Relaxed structures from a DFT study of Si(CH3)2 adsorbed on W(110)

They can include metastable forms and reference structures, such as a clean host or a free molecule. Learned potentials proposed many of the starting structures, and made any amorphous part.

A slab (C2H6SiW64), relaxed in rev-vdW-DF2 with the first 32 atoms held:
73
Lattice="10.9878 0 0 -3.6626 10.3594 0 0 0 25" pbc="T T F"
W 0 0 6
W 2.747 0 6
W 5.494 0 6
W 8.241 0 6
W -0.916 2.59 6
W 1.831 2.59 6
W 4.578 2.59 6
W 7.325 2.59 6
W -1.831 5.18 6
W 0.916 5.18 6
W 3.663 5.18 6
W 6.41 5.18 6
W -2.747 7.769 6
W 0 7.769 6
W 2.747 7.769 6
W 5.494 7.769 6
W 0.916 1.295 8.243
W 3.663 1.295 8.243
W 6.41 1.295 8.243
W 9.156 1.295 8.243
W 0 3.885 8.243
W 2.747 3.885 8.243
W 5.494 3.885 8.243
W 8.241 3.885 8.243
W -0.916 6.475 8.243
W 1.831 6.475 8.243
W 4.578 6.475 8.243
W 7.325 6.475 8.243
W -1.831 9.064 8.243
W 0.916 9.064 8.243
W 3.663 9.064 8.243
W 6.41 9.064 8.243
W 5.488 0.007 10.494
W 8.232 0.005 10.491
W 1.836 2.585 10.493
W 4.569 2.587 10.492
W 7.322 2.592 10.497
W 10.071 2.59 10.484
W -1.826 5.178 10.488
W 0.924 5.174 10.491
W 3.672 5.185 10.489
W 6.424 5.197 10.458
W -2.742 7.777 10.491
W 0.002 7.763 10.487
W 2.748 7.769 10.485
W 5.492 7.773 10.49
W -0.918 10.357 10.487
W 7.318 10.358 10.488
W 0.892 1.292 12.647
W 7.316 6.463 12.644
W -1.84 9.047 12.645
W 0.921 9.031 12.629
W 3.624 1.268 12.73
W 6.426 1.317 12.681
W 9.154 1.301 12.658
W 0.009 3.88 12.663
W 2.739 3.874 12.702
W 5.543 3.904 12.673
W 8.258 3.882 12.663
W -0.916 6.466 12.659
W 1.838 6.455 12.659
W 4.565 6.473 12.654
W 3.652 9.075 12.657
W 6.403 9.061 12.657
H 3.709 0.284 14.694
Si 4.331 2.957 14.668
C 4.019 1.161 15.333
H 4.945 0.815 15.817
H 3.207 1.255 16.072
H 4.484 4.992 16.11
C 4.255 3.934 16.291
H 3.246 3.853 16.726
H 4.98 3.525 17.012

A slab (C2H6SiW64), relaxed in rev-vdW-DF2 with the first 32 atoms held:
73
Lattice="10.9878 0 0 -3.6626 10.3594 0 0 0 25" pbc="T T F"
W 0 0 6
W 2.747 0 6
W 5.494 0 6
W 8.241 0 6
W -0.916 2.59 6
W 1.831 2.59 6
W 4.578 2.59 6
W 7.325 2.59 6
W -1.831 5.18 6
W 0.916 5.18 6
W 3.663 5.18 6
W 6.41 5.18 6
W -2.747 7.769 6
W 0 7.769 6
W 2.747 7.769 6
W 5.494 7.769 6
W 0.916 1.295 8.243
W 3.663 1.295 8.243
W 6.41 1.295 8.243
W 9.156 1.295 8.243
W 0 3.885 8.243
W 2.747 3.885 8.243
W 5.494 3.885 8.243
W 8.241 3.885 8.243
W -0.916 6.475 8.243
W 1.831 6.475 8.243
W 4.578 6.475 8.243
W 7.325 6.475 8.243
W -1.831 9.064 8.243
W 0.916 9.064 8.243
W 3.663 9.064 8.243
W 6.41 9.064 8.243
W 5.489 0.006 10.501
W 8.242 -0.001 10.488
W -0.908 2.584 10.494
W 1.836 2.587 10.494
W 4.587 2.611 10.457
W 7.33 2.588 10.491
W -1.827 5.176 10.491
W 0.917 5.179 10.488
W 3.66 5.186 10.483
W 6.41 5.179 10.488
W -0.007 7.772 10.501
W 2.732 7.78 10.496
W 5.487 7.77 10.483
W 8.224 7.754 10.457
W -3.658 10.356 10.494
W -0.906 10.352 10.495
W 5.485 3.876 12.639
W 1.828 6.458 12.646
W 7.33 6.486 12.639
W 3.677 9.073 12.646
W 0.918 1.293 12.688
W 6.431 1.303 12.659
W 9.168 1.297 12.662
W 3.696 1.358 12.656
W 0.002 3.874 12.662
W 2.74 3.892 12.663
W 8.24 3.886 12.665
W -0.916 6.452 12.659
W 4.574 6.478 12.653
W -1.88 9.012 12.656
W 6.401 9.069 12.663
W 0.928 9.056 12.766
Si -0.688 10.198 14.589
H 1.583 8.597 14.787
C 0.787 9.155 15.363
H 1.25 1.055 15.926
H 0.316 8.375 15.98
H 1.363 9.861 15.982
C 2.127 0.44 16.173
H 2.826 1.045 16.77
H -1.867 9.938 16.774

A slab (C2H6SiW64), relaxed in rev-vdW-DF2 with the first 32 atoms held:
73
Lattice="10.9878 0 0 -3.6626 10.3594 0 0 0 25" pbc="T T F"
W 0 0 6
W 2.747 0 6
W 5.494 0 6
W 8.241 0 6
W -0.916 2.59 6
W 1.831 2.59 6
W 4.578 2.59 6
W 7.325 2.59 6
W -1.831 5.18 6
W 0.916 5.18 6
W 3.663 5.18 6
W 6.41 5.18 6
W -2.747 7.769 6
W 0 7.769 6
W 2.747 7.769 6
W 5.494 7.769 6
W 0.916 1.295 8.243
W 3.663 1.295 8.243
W 6.41 1.295 8.243
W 9.156 1.295 8.243
W 0 3.885 8.243
W 2.747 3.885 8.243
W 5.494 3.885 8.243
W 8.241 3.885 8.243
W -0.916 6.475 8.243
W 1.831 6.475 8.243
W 4.578 6.475 8.243
W 7.325 6.475 8.243
W -1.831 9.064 8.243
W 0.916 9.064 8.243
W 3.663 9.064 8.243
W 6.41 9.064 8.243
W 2.737 0.007 10.495
W 5.489 0.004 10.495
W 8.24 0.001 10.488
W -0.901 2.579 10.496
W 1.838 2.587 10.502
W 4.595 2.605 10.457
W 7.332 2.59 10.483
W -1.829 5.173 10.483
W 0.915 5.181 10.488
W 3.659 5.184 10.491
W 6.409 5.18 10.488
W 8.232 7.748 10.457
W -0.005 7.773 10.494
W 2.739 7.775 10.494
W 5.489 7.772 10.491
W -3.658 10.354 10.501
W 9.143 1.286 12.646
W 0.004 3.901 12.646
W 5.489 3.873 12.639
W 7.334 6.483 12.639
W 3.711 1.347 12.656
W 6.418 1.29 12.663
W 2.747 3.907 12.659
W 8.245 3.882 12.653
W -0.909 6.468 12.663
W 1.829 6.485 12.662
W 4.579 6.474 12.665
W -1.866 9.001 12.655
W 0.913 9.066 12.688
W 3.651 9.063 12.662
W 6.388 9.056 12.659
W 0.904 1.303 12.766
Si 2.52 0.157 14.59
H 0.261 1.766 14.788
C 1.051 1.203 15.366
H 0.569 9.274 15.925
H 0.47 0.502 15.985
H 1.525 1.981 15.984
C -0.296 9.906 16.172
H 3.714 0.405 16.769
H -1.005 9.316 16.773

A slab (C2H6SiW64), relaxed in rev-vdW-DF2 with the first 32 atoms held:
73
Lattice="10.9878 0 0 -3.6626 10.3594 0 0 0 25" pbc="T T F"
W 0 0 6
W 2.747 0 6
W 5.494 0 6
W 8.241 0 6
W -0.916 2.59 6
W 1.831 2.59 6
W 4.578 2.59 6
W 7.325 2.59 6
W -1.831 5.18 6
W 0.916 5.18 6
W 3.663 5.18 6
W 6.41 5.18 6
W -2.747 7.769 6
W 0 7.769 6
W 2.747 7.769 6
W 5.494 7.769 6
W 0.916 1.295 8.243
W 3.663 1.295 8.243
W 6.41 1.295 8.243
W 9.156 1.295 8.243
W 0 3.885 8.243
W 2.747 3.885 8.243
W 5.494 3.885 8.243
W 8.241 3.885 8.243
W -0.916 6.475 8.243
W 1.831 6.475 8.243
W 4.578 6.475 8.243
W 7.325 6.475 8.243
W -1.831 9.064 8.243
W 0.916 9.064 8.243
W 3.663 9.064 8.243
W 6.41 9.064 8.243
W 2.764 0.015 10.457
W 5.5 0 10.483
W -0.917 2.591 10.488
W 1.828 2.594 10.491
W 4.578 2.59 10.488
W 7.328 2.584 10.483
W 0.908 5.185 10.494
W 3.658 5.182 10.491
W 6.401 5.159 10.457
W 9.151 5.183 10.494
W -0.005 7.773 10.494
W 2.746 7.77 10.488
W 5.499 7.764 10.502
W 8.231 7.777 10.495
W 4.593 10.349 10.496
W -3.655 10.357 10.502
W 3.657 1.283 12.639
W 9.16 1.311 12.646
W 5.503 3.894 12.639
W 3.649 9.056 12.646
W 0.916 1.318 12.659
W 6.414 1.292 12.653
W -0.002 3.896 12.662
W 2.748 3.884 12.665
W 8.248 3.878 12.663
W 7.291 6.412 12.656
W -0.918 6.476 12.689
W 1.82 6.473 12.662
W 4.557 6.467 12.659
W -1.783 9.117 12.656
W 0.925 9.06 12.663
W 6.397 9.073 12.766
Si 8.015 7.929 14.589
H 5.75 9.532 14.789
C 6.544 8.972 15.366
H -1.252 6.701 15.925
H 5.966 8.268 15.986
H 7.016 9.752 15.983
C -2.122 7.327 16.172
H 8.162 6.733 16.776
H -1.779 8.189 16.766

A slab (C2H6SiW64), relaxed in rev-vdW-DF2 with the first 32 atoms held:
73
Lattice="10.9878 0 0 -3.6626 10.3594 0 0 0 25" pbc="T T F"
W 0 0 6
W 2.747 0 6
W 5.494 0 6
W 8.241 0 6
W -0.916 2.59 6
W 1.831 2.59 6
W 4.578 2.59 6
W 7.325 2.59 6
W -1.831 5.18 6
W 0.916 5.18 6
W 3.663 5.18 6
W 6.41 5.18 6
W -2.747 7.769 6
W 0 7.769 6
W 2.747 7.769 6
W 5.494 7.769 6
W 0.916 1.295 8.243
W 3.663 1.295 8.243
W 6.41 1.295 8.243
W 9.156 1.295 8.243
W 0 3.885 8.243
W 2.747 3.885 8.243
W 5.494 3.885 8.243
W 8.241 3.885 8.243
W -0.916 6.475 8.243
W 1.831 6.475 8.243
W 4.578 6.475 8.243
W 7.325 6.475 8.243
W -1.831 9.064 8.243
W 0.916 9.064 8.243
W 3.663 9.064 8.243
W 6.41 9.064 8.243
W 2.747 0.01 10.492
W 5.486 0.003 10.494
W -0.908 2.584 10.491
W 1.838 2.588 10.493
W 4.58 2.593 10.487
W 7.332 2.59 10.487
W -1.827 5.175 10.488
W 0.915 5.181 10.484
W 3.661 5.187 10.488
W 6.404 5.172 10.492
W 8.23 7.75 10.458
W -0.003 7.772 10.497
W 2.739 7.776 10.491
W 5.49 7.771 10.49
W 7.323 10.348 10.489
W 4.579 10.358 10.484
W 6.442 1.301 12.629
W 2.742 3.908 12.648
W 5.507 3.898 12.645
W 7.333 6.487 12.643
W 0.923 1.307 12.701
W 3.674 1.339 12.731
W 9.177 1.295 12.659
W 0.008 3.878 12.663
W 8.248 3.888 12.659
W -0.907 6.459 12.663
W 1.825 6.475 12.658
W 4.579 6.482 12.657
W -1.833 9.012 12.674
W 0.901 9.041 12.68
W 3.65 9.071 12.657
W 6.407 9.078 12.654
Si 2.31 0.114 14.67
H 4.634 1.573 14.692
C 3.907 0.996 15.333
H 4.537 0.233 15.816
H 3.555 1.733 16.072
H -3.241 9.694 16.108
C -2.308 10.241 16.291
H 1.116 0.866 16.725
H -1.694 9.681 17.013
